Relaxed structures from a DFT study of EtOH adsorbed on GaN(0001), with OH on three in four of the top Ga atoms and H2O on the rest

They can include metastable forms and reference structures, such as a clean host or a free molecule. Learned potentials proposed many of the starting structures, and made any amorphous part.

A slab (C2Ga48H30N48O13), relaxed in r2SCAN+rVV10 with the first 57 atoms held:
141
Lattice="11.0056 0 0 -5.5028 9.5311 0 0 0 33" pbc="T T F"
H 1.828 0.011 5
H -0.904 1.588 5.001
H 1.827 3.166 5.001
H 7.331 3.188 5
H 4.599 4.765 5.001
H 7.33 6.343 5
H 1.828 6.365 5.001
H -0.904 7.942 5.001
H 1.827 9.52 5.001
N 7.339 0.003 6.021
N 4.586 1.588 5.954
N 10.085 1.588 6.021
N 1.836 3.18 6.021
N 7.339 3.174 6.02
N -0.917 4.766 5.954
N 4.582 4.765 6.021
N -3.667 6.357 6.02
N 1.836 6.351 6.021
N -0.921 7.942 6.021
N 4.586 7.942 5.954
N -3.667 9.528 6.02
Ga 3.708 0.068 6.604
Ga 0.917 1.588 6.64
Ga 6.341 1.589 6.604
Ga 3.708 3.109 6.604
Ga -1.795 3.245 6.604
Ga 0.839 4.766 6.604
Ga 6.42 4.765 6.64
Ga -1.795 6.286 6.604
Ga 3.708 6.422 6.604
Ga 0.917 7.942 6.64
Ga 6.342 7.943 6.604
Ga 3.708 9.463 6.603
N 3.668 0 8.56
N 9.171 0 8.56
N 0.917 1.589 8.56
N 6.42 1.589 8.56
N -1.834 3.177 8.56
N 3.668 3.177 8.56
N 0.917 4.766 8.56
N 6.42 4.766 8.56
N -1.834 6.354 8.56
N 3.668 6.354 8.56
N -4.586 7.943 8.56
N 0.917 7.943 8.56
Ga 1.834 0 9.198
Ga 7.337 0 9.198
Ga -0.917 1.589 9.198
Ga 4.586 1.589 9.198
Ga 1.834 3.177 9.198
Ga 7.337 3.177 9.198
Ga -0.917 4.766 9.198
Ga 4.586 4.766 9.198
Ga -3.668 6.354 9.198
Ga 1.834 6.354 9.198
Ga -0.917 7.943 9.198
Ga 4.586 7.943 9.198
N 7.331 0.001 11.142
N -0.913 1.602 11.134
N 4.582 1.587 11.145
N 1.836 3.172 11.142
N 7.329 3.174 11.15
N -0.914 4.771 11.139
N 7.34 6.338 11.143
N 1.831 6.351 11.142
N -0.91 7.947 11.136
N 4.58 7.951 11.138
N -3.672 9.523 11.131
N 4.596 4.772 11.152
Ga 9.169 0.021 11.773
Ga 0.919 1.575 11.779
Ga 6.41 1.584 11.804
Ga -1.837 3.191 11.787
Ga 3.673 3.179 11.781
Ga 0.914 4.76 11.789
Ga 6.429 4.759 11.822
Ga -1.825 6.362 11.792
Ga 3.665 6.364 11.779
Ga 0.918 7.941 11.797
Ga 6.421 7.929 11.772
Ga -1.841 9.526 11.789
N 9.177 0.044 13.712
N 0.928 1.567 13.714
N -1.841 3.205 13.722
N 3.675 3.195 13.733
N 0.921 4.746 13.742
N -1.816 6.372 13.723
N 3.668 6.381 13.73
N 0.928 7.932 13.736
N 6.41 7.913 13.702
N -1.857 9.521 13.723
N 6.394 1.571 13.759
N 6.429 4.749 13.797
Ga 1.837 3.157 14.301
Ga 4.585 4.791 14.336
Ga 4.589 7.976 14.283
Ga -0.901 1.631 14.358
Ga 4.552 1.577 14.374
Ga 7.347 3.144 14.404
Ga -0.925 4.785 14.386
Ga 1.831 6.347 14.38
Ga -3.643 6.365 14.397
Ga -0.914 7.955 14.391
Ga -3.685 9.5 14.38
Ga 1.843 9.516 14.369
O 7.609 0.004 16.203
O 4.18 1.616 16.193
O -0.648 1.883 16.169
O 1.927 2.83 16.219
O 7.491 2.917 16.242
O 4.312 4.93 16.192
O -0.886 5.088 16.206
O 2.049 6.194 16.205
O -3.581 6.549 16.208
O -0.76 8.273 16.195
O 4.62 8.295 16.196
O -4.01 9.342 16.198
H 7.317 1.977 16.436
H 2.787 2.27 16.367
H 3.462 5.415 16.429
H 3.812 8.811 16.441
H 5.481 8.828 16.367
H 4.208 0.699 16.52
H 1.124 2.313 16.474
H -3.614 8.493 16.477
H 9.517 2.133 16.578
H 1.243 5.821 16.59
H -2.868 6.001 16.565
H 1.404 9.008 16.615
H -0.835 4.253 16.686
H -0.922 7.472 16.707
H 4.967 4.662 16.981
H 6.601 3.78 17.325
O 5.924 4.218 17.914
H 5.361 2.266 18.334
H 3.353 3.696 18.553
C 5.437 3.232 18.842
C 4.088 3.667 19.36
H 6.16 3.148 19.659
H 4.15 4.658 19.813
H 3.732 2.965 20.116

A slab (C2Ga48H30N48O13), relaxed in r2SCAN+rVV10 with the first 57 atoms held:
141
Lattice="11.0056 0 0 -5.5028 9.5311 0 0 0 33" pbc="T T F"
H 1.828 0.011 5
H -0.904 1.588 5.001
H 1.827 3.166 5.001
H 7.331 3.188 5
H 4.599 4.765 5.001
H 7.33 6.343 5
H 1.828 6.365 5.001
H -0.904 7.942 5.001
H 1.827 9.52 5.001
N 7.339 0.003 6.021
N 4.586 1.588 5.954
N 10.085 1.588 6.021
N 1.836 3.18 6.021
N 7.339 3.174 6.02
N -0.917 4.766 5.954
N 4.582 4.765 6.021
N -3.667 6.357 6.02
N 1.836 6.351 6.021
N -0.921 7.942 6.021
N 4.586 7.942 5.954
N -3.667 9.528 6.02
Ga 3.708 0.068 6.604
Ga 0.917 1.588 6.64
Ga 6.341 1.589 6.604
Ga 3.708 3.109 6.604
Ga -1.795 3.245 6.604
Ga 0.839 4.766 6.604
Ga 6.42 4.765 6.64
Ga -1.795 6.286 6.604
Ga 3.708 6.422 6.604
Ga 0.917 7.942 6.64
Ga 6.342 7.943 6.604
Ga 3.708 9.463 6.603
N 3.668 0 8.56
N 9.171 0 8.56
N 0.917 1.589 8.56
N 6.42 1.589 8.56
N -1.834 3.177 8.56
N 3.668 3.177 8.56
N 0.917 4.766 8.56
N 6.42 4.766 8.56
N -1.834 6.354 8.56
N 3.668 6.354 8.56
N -4.586 7.943 8.56
N 0.917 7.943 8.56
Ga 1.834 0 9.198
Ga 7.337 0 9.198
Ga -0.917 1.589 9.198
Ga 4.586 1.589 9.198
Ga 1.834 3.177 9.198
Ga 7.337 3.177 9.198
Ga -0.917 4.766 9.198
Ga 4.586 4.766 9.198
Ga -3.668 6.354 9.198
Ga 1.834 6.354 9.198
Ga -0.917 7.943 9.198
Ga 4.586 7.943 9.198
N -0.916 1.609 11.14
N 4.586 1.591 11.147
N 1.838 3.177 11.143
N 7.338 3.165 11.147
N 4.586 4.772 11.139
N -3.663 6.345 11.131
N 1.826 6.352 11.144
N -0.911 7.942 11.144
N 4.584 7.956 11.136
N -3.666 9.526 11.127
N 1.83 9.522 11.144
N -0.92 4.767 11.152
Ga 9.172 0.024 11.776
Ga 0.921 1.578 11.773
Ga 6.418 1.575 11.805
Ga -1.839 3.19 11.821
Ga 3.674 3.18 11.782
Ga 0.91 4.762 11.797
Ga 6.427 4.76 11.775
Ga -1.834 6.358 11.803
Ga 3.663 6.369 11.766
Ga -4.579 7.933 11.764
Ga 0.916 7.937 11.816
Ga -1.836 9.528 11.787
N 9.189 0.046 13.713
N 0.938 1.569 13.695
N 3.683 3.199 13.749
N 6.421 4.752 13.703
N -1.844 6.362 13.745
N 3.674 6.388 13.712
N 6.424 7.921 13.694
N -1.845 9.528 13.721
N 6.41 1.55 13.757
N 9.15 3.2 13.789
N 0.915 4.748 13.75
N 0.922 7.922 13.766
Ga 1.838 3.159 14.302
Ga 4.603 4.797 14.287
Ga 4.602 7.981 14.266
Ga -0.886 1.622 14.381
Ga 4.569 1.571 14.377
Ga 7.301 3.155 14.388
Ga -0.924 4.789 14.434
Ga 1.847 6.336 14.394
Ga 7.33 6.344 14.372
Ga -0.929 7.95 14.398
Ga -3.671 9.509 14.367
Ga 1.861 9.508 14.399
O 4.356 1.666 16.211
O -0.447 1.778 16.157
O 1.874 2.85 16.213
O 7.063 3.189 16.213
O 4.617 5.081 16.201
O -0.804 5.183 16.219
O 2.201 6.131 16.192
O 6.981 6.306 16.191
O -0.991 8.167 16.217
O 4.689 8.245 16.188
O -3.914 9.365 16.192
O 2.258 9.376 16.196
H 1.008 2.311 16.376
H 2.689 2.317 16.431
H 3.764 5.566 16.428
H 5.453 5.611 16.407
H 5.552 8.748 16.381
H 3.868 8.768 16.424
H 6.271 2.69 16.471
H -3.284 8.713 16.534
H 4.393 0.767 16.577
H 1.452 5.702 16.63
H 7.586 5.701 16.64
H -0.934 7.29 16.627
H 1.584 8.874 16.671
H -1.082 2.236 16.754
H -1.023 4.488 16.861
H 8.19 3.159 17.32
O 9.038 3.183 17.852
H 8.436 1.43 18.768
H -0.092 1.618 18.925
C 8.905 2.385 19.032
C -0.73 2.163 19.625
H 8.251 2.9 19.745
H -0.255 3.118 19.855
H -0.802 1.584 20.546

A slab (C2Ga48H30N48O13), relaxed in r2SCAN+rVV10 with the first 57 atoms held:
141
Lattice="11.0056 0 0 -5.5028 9.5311 0 0 0 33" pbc="T T F"
H 1.828 0.011 5
H -0.904 1.588 5.001
H 1.827 3.166 5.001
H 7.331 3.188 5
H 4.599 4.765 5.001
H 7.33 6.343 5
H 1.828 6.365 5.001
H -0.904 7.942 5.001
H 1.827 9.52 5.001
N 7.339 0.003 6.021
N 4.586 1.588 5.954
N 10.085 1.588 6.021
N 1.836 3.18 6.021
N 7.339 3.174 6.02
N -0.917 4.766 5.954
N 4.582 4.765 6.021
N -3.667 6.357 6.02
N 1.836 6.351 6.021
N -0.921 7.942 6.021
N 4.586 7.942 5.954
N -3.667 9.528 6.02
Ga 3.708 0.068 6.604
Ga 0.917 1.588 6.64
Ga 6.341 1.589 6.604
Ga 3.708 3.109 6.604
Ga -1.795 3.245 6.604
Ga 0.839 4.766 6.604
Ga 6.42 4.765 6.64
Ga -1.795 6.286 6.604
Ga 3.708 6.422 6.604
Ga 0.917 7.942 6.64
Ga 6.342 7.943 6.604
Ga 3.708 9.463 6.603
N 3.668 0 8.56
N 9.171 0 8.56
N 0.917 1.589 8.56
N 6.42 1.589 8.56
N -1.834 3.177 8.56
N 3.668 3.177 8.56
N 0.917 4.766 8.56
N 6.42 4.766 8.56
N -1.834 6.354 8.56
N 3.668 6.354 8.56
N -4.586 7.943 8.56
N 0.917 7.943 8.56
Ga 1.834 0 9.198
Ga 7.337 0 9.198
Ga -0.917 1.589 9.198
Ga 4.586 1.589 9.198
Ga 1.834 3.177 9.198
Ga 7.337 3.177 9.198
Ga -0.917 4.766 9.198
Ga 4.586 4.766 9.198
Ga -3.668 6.354 9.198
Ga 1.834 6.354 9.198
Ga -0.917 7.943 9.198
Ga 4.586 7.943 9.198
N -0.912 1.6 11.13
N 1.837 3.172 11.144
N 7.336 3.164 11.144
N -0.916 4.776 11.138
N 4.585 4.768 11.144
N 7.337 6.34 11.133
N 1.829 6.357 11.14
N -0.913 7.941 11.144
N 4.583 7.955 11.135
N -3.665 9.524 11.13
N 7.325 0.001 11.153
N 4.592 1.592 11.159
Ga 9.167 0.021 11.772
Ga 0.919 1.574 11.776
Ga 6.421 1.588 11.837
Ga -1.829 3.19 11.786
Ga 3.67 3.177 11.79
Ga 0.913 4.765 11.785
Ga 6.427 4.752 11.786
Ga -1.839 6.357 11.8
Ga 3.664 6.368 11.764
Ga 0.914 7.939 11.814
Ga 6.425 7.931 11.765
Ga -1.835 9.527 11.79
N 9.177 0.041 13.707
N 0.933 1.563 13.706
N -1.819 3.202 13.712
N 6.418 4.734 13.719
N 0.922 4.755 13.729
N -1.857 6.359 13.742
N 3.674 6.388 13.71
N 6.42 7.92 13.697
N -1.843 9.526 13.724
N 6.418 1.584 13.823
N 3.668 3.194 13.766
N 0.917 7.922 13.764
Ga 1.818 3.163 14.305
Ga 4.597 4.794 14.284
Ga 4.596 7.981 14.266
Ga -0.9 1.625 14.353
Ga 4.559 1.575 14.399
Ga 7.378 3.183 14.427
Ga -0.916 4.781 14.398
Ga 1.846 6.335 14.387
Ga 7.314 6.339 14.382
Ga -0.934 7.94 14.392
Ga -3.672 9.504 14.369
Ga 1.855 9.506 14.406
O 4.185 1.555 16.22
O -0.645 1.813 16.169
O 1.762 2.867 16.229
O 7.783 3.422 16.197
O -0.675 5.071 16.194
O 4.566 5.051 16.202
O 2.172 6.084 16.187
O 6.971 6.256 16.198
O -0.989 8.169 16.212
O 4.641 8.229 16.188
O 2.227 9.323 16.203
O -3.974 9.371 16.19
H 0.869 2.414 16.413
H 3.682 5.504 16.416
H 5.36 5.623 16.428
H 3.802 8.735 16.418
H 5.484 8.755 16.39
H 4.175 0.623 16.503
H 9.578 2.249 16.543
H 2.515 2.261 16.459
H 7.395 5.437 16.511
H 1.425 5.622 16.598
H -0.948 7.301 16.64
H -3.397 8.688 16.562
H -1.355 4.596 16.688
H 1.552 8.797 16.651
H 7.082 3.177 16.853
H 5.283 2.275 17.415
O 5.942 2.714 17.996
H 7.404 1.263 18.253
H 5.222 0.077 18.458
C 6.581 1.725 18.812
C 5.616 0.663 19.293
H 7.008 2.268 19.658
H 4.777 1.113 19.826
H 0.619 9.503 19.971

A slab (C2Ga48H30N48O13), relaxed in r2SCAN+rVV10 with the first 57 atoms held:
141
Lattice="11.0056 0 0 -5.5028 9.5311 0 0 0 33" pbc="T T F"
H 1.828 0.011 5
H -0.904 1.588 5.001
H 1.827 3.166 5.001
H 7.331 3.188 5
H 4.599 4.765 5.001
H 7.33 6.343 5
H 1.828 6.365 5.001
H -0.904 7.942 5.001
H 1.827 9.52 5.001
N 7.339 0.003 6.021
N 4.586 1.588 5.954
N 10.085 1.588 6.021
N 1.836 3.18 6.021
N 7.339 3.174 6.02
N -0.917 4.766 5.954
N 4.582 4.765 6.021
N -3.667 6.357 6.02
N 1.836 6.351 6.021
N -0.921 7.942 6.021
N 4.586 7.942 5.954
N -3.667 9.528 6.02
Ga 3.708 0.068 6.604
Ga 0.917 1.588 6.64
Ga 6.341 1.589 6.604
Ga 3.708 3.109 6.604
Ga -1.795 3.245 6.604
Ga 0.839 4.766 6.604
Ga 6.42 4.765 6.64
Ga -1.795 6.286 6.604
Ga 3.708 6.422 6.604
Ga 0.917 7.942 6.64
Ga 6.342 7.943 6.604
Ga 3.708 9.463 6.603
N 3.668 0 8.56
N 9.171 0 8.56
N 0.917 1.589 8.56
N 6.42 1.589 8.56
N -1.834 3.177 8.56
N 3.668 3.177 8.56
N 0.917 4.766 8.56
N 6.42 4.766 8.56
N -1.834 6.354 8.56
N 3.668 6.354 8.56
N -4.586 7.943 8.56
N 0.917 7.943 8.56
Ga 1.834 0 9.198
Ga 7.337 0 9.198
Ga -0.917 1.589 9.198
Ga 4.586 1.589 9.198
Ga 1.834 3.177 9.198
Ga 7.337 3.177 9.198
Ga -0.917 4.766 9.198
Ga 4.586 4.766 9.198
Ga -3.668 6.354 9.198
Ga 1.834 6.354 9.198
Ga -0.917 7.943 9.198
Ga 4.586 7.943 9.198
N -0.916 1.609 11.139
N 4.586 1.59 11.147
N 1.837 3.177 11.143
N 7.337 3.165 11.147
N 4.586 4.772 11.139
N -3.663 6.345 11.131
N 1.826 6.352 11.144
N -0.911 7.941 11.144
N 4.584 7.956 11.136
N -3.667 9.525 11.127
N 1.83 9.522 11.144
N -0.921 4.767 11.152
Ga 9.171 0.024 11.776
Ga 0.921 1.577 11.772
Ga 6.418 1.575 11.805
Ga -1.839 3.19 11.82
Ga 3.674 3.18 11.782
Ga 0.91 4.762 11.797
Ga 6.427 4.759 11.775
Ga -1.834 6.358 11.803
Ga 3.663 6.369 11.766
Ga -4.58 7.933 11.764
Ga 0.916 7.937 11.816
Ga -1.836 9.527 11.788
N 9.188 0.046 13.713
N 0.938 1.569 13.695
N 3.682 3.199 13.749
N 6.42 4.752 13.703
N -1.845 6.362 13.745
N 3.674 6.388 13.712
N 6.424 7.921 13.694
N -1.845 9.528 13.721
N 6.409 1.55 13.757
N 9.149 3.199 13.788
N 0.914 4.748 13.751
N 0.922 7.921 13.766
Ga 1.838 3.158 14.301
Ga 4.603 4.797 14.287
Ga 4.601 7.981 14.266
Ga -0.886 1.622 14.38
Ga 4.568 1.571 14.378
Ga 7.301 3.155 14.388
Ga -0.925 4.788 14.434
Ga 1.846 6.336 14.394
Ga 7.329 6.344 14.372
Ga -0.93 7.95 14.398
Ga -3.671 9.509 14.367
Ga 1.861 9.508 14.399
O 4.356 1.666 16.211
O -0.446 1.779 16.156
O 1.872 2.85 16.213
O 7.065 3.191 16.213
O 4.617 5.08 16.201
O -0.812 5.181 16.22
O 2.201 6.131 16.192
O 6.98 6.306 16.191
O -0.992 8.166 16.217
O 4.688 8.243 16.188
O -3.915 9.364 16.193
O 2.257 9.375 16.196
H 1.005 2.312 16.374
H 2.686 2.318 16.432
H 3.764 5.565 16.429
H 5.453 5.611 16.407
H 5.551 8.747 16.382
H 3.867 8.766 16.424
H 6.272 2.693 16.472
H -3.284 8.713 16.534
H 4.393 0.768 16.577
H 1.453 5.701 16.631
H 7.585 5.701 16.639
H -0.937 7.289 16.628
H 1.583 8.874 16.671
H -1.082 2.233 16.755
H -1.021 4.482 16.86
H 8.192 3.152 17.323
O 9.037 3.167 17.858
H 8.43 1.396 18.736
H -0.098 1.587 18.918
C 8.895 2.347 19.022
C -0.744 2.115 19.623
H 8.235 2.848 19.739
H -0.274 3.066 19.879
H -0.824 1.516 20.531

A slab (Ga48H24N48O12), relaxed in r2SCAN+rVV10 with the first 57 atoms held:
132
Lattice="11.0056 0 0 -5.5028 9.5311 0 0 0 29" pbc="T T F"
H 1.828 0.011 5
H -0.904 1.588 5.001
H 1.827 3.166 5.001
H 7.331 3.188 5
H 4.599 4.765 5.001
H 7.33 6.343 5
H 1.828 6.365 5.001
H -0.904 7.942 5.001
H 1.827 9.52 5.001
N 7.339 0.003 6.021
N 4.586 1.588 5.954
N 10.085 1.588 6.021
N 1.836 3.18 6.021
N 7.339 3.174 6.02
N -0.917 4.766 5.954
N 4.582 4.765 6.021
N -3.667 6.357 6.02
N 1.836 6.351 6.021
N -0.921 7.942 6.021
N 4.586 7.942 5.954
N -3.667 9.528 6.02
Ga 3.708 0.068 6.604
Ga 0.917 1.588 6.64
Ga 6.341 1.589 6.604
Ga 3.708 3.109 6.604
Ga -1.795 3.245 6.604
Ga 0.839 4.766 6.604
Ga 6.42 4.765 6.64
Ga -1.795 6.286 6.604
Ga 3.708 6.422 6.604
Ga 0.917 7.942 6.64
Ga 6.342 7.943 6.604
Ga 3.708 9.463 6.603
N 3.668 0 8.56
N 9.171 0 8.56
N 0.917 1.589 8.56
N 6.42 1.589 8.56
N -1.834 3.177 8.56
N 3.668 3.177 8.56
N 0.917 4.766 8.56
N 6.42 4.766 8.56
N -1.834 6.354 8.56
N 3.668 6.354 8.56
N -4.586 7.943 8.56
N 0.917 7.943 8.56
Ga 1.834 0 9.198
Ga 7.337 0 9.198
Ga -0.917 1.589 9.198
Ga 4.586 1.589 9.198
Ga 1.834 3.177 9.198
Ga 7.337 3.177 9.198
Ga -0.917 4.766 9.198
Ga 4.586 4.766 9.198
Ga -3.668 6.354 9.198
Ga 1.834 6.354 9.198
Ga -0.917 7.943 9.198
Ga 4.586 7.943 9.198
N -0.913 1.603 11.132
N 1.836 3.172 11.144
N 7.335 3.163 11.143
N -0.916 4.775 11.141
N 4.587 4.77 11.142
N 7.339 6.341 11.134
N 1.828 6.356 11.142
N -0.913 7.943 11.145
N 4.585 7.955 11.136
N -3.668 9.526 11.132
N 1.825 9.527 11.149
N 4.588 1.591 11.153
Ga 9.168 0.022 11.772
Ga 0.917 1.577 11.78
Ga 6.418 1.581 11.822
Ga -1.833 3.191 11.791
Ga 3.672 3.179 11.785
Ga 0.913 4.764 11.789
Ga 6.428 4.753 11.783
Ga -1.836 6.358 11.802
Ga 3.664 6.368 11.765
Ga -4.579 7.932 11.768
Ga 0.914 7.938 11.817
Ga -1.836 9.529 11.79
N 9.179 0.042 13.707
N 0.928 1.569 13.713
N -1.833 3.205 13.724
N 6.423 4.736 13.717
N 0.921 4.752 13.737
N -1.85 6.362 13.745
N 3.676 6.387 13.709
N 6.423 7.918 13.701
N -1.847 9.53 13.724
N 6.41 1.567 13.792
N 3.673 3.199 13.753
N 0.917 7.922 13.769
Ga 1.826 3.162 14.303
Ga 4.6 4.793 14.284
Ga 4.597 7.982 14.266
Ga -0.904 1.629 14.366
Ga 4.562 1.577 14.391
Ga 7.353 3.162 14.402
Ga -0.922 4.782 14.402
Ga 1.848 6.335 14.39
Ga 7.324 6.337 14.381
Ga -0.935 7.948 14.399
Ga -3.673 9.508 14.372
Ga 1.856 9.507 14.403
O 4.233 1.655 16.211
O -0.659 1.855 16.172
O 1.916 2.856 16.225
O 7.593 3.235 16.219
O -0.769 5.118 16.2
O 4.625 5.073 16.199
O 2.203 6.112 16.186
O 6.981 6.251 16.201
O -1.02 8.17 16.216
O 4.656 8.235 16.187
O -3.972 9.389 16.193
O 2.245 9.37 16.201
H 2.763 2.308 16.396
H 3.763 5.542 16.43
H 5.451 5.632 16.391
H 3.823 8.747 16.42
H 5.507 8.754 16.386
H 1.109 2.344 16.486
H 4.281 0.76 16.583
H 9.498 2.085 16.58
H 7.489 5.51 16.567
H 1.452 5.685 16.622
H -0.989 7.304 16.647
H -3.344 8.758 16.575
H 6.884 2.797 16.703
H -0.982 4.34 16.727
H 1.569 8.875 16.681
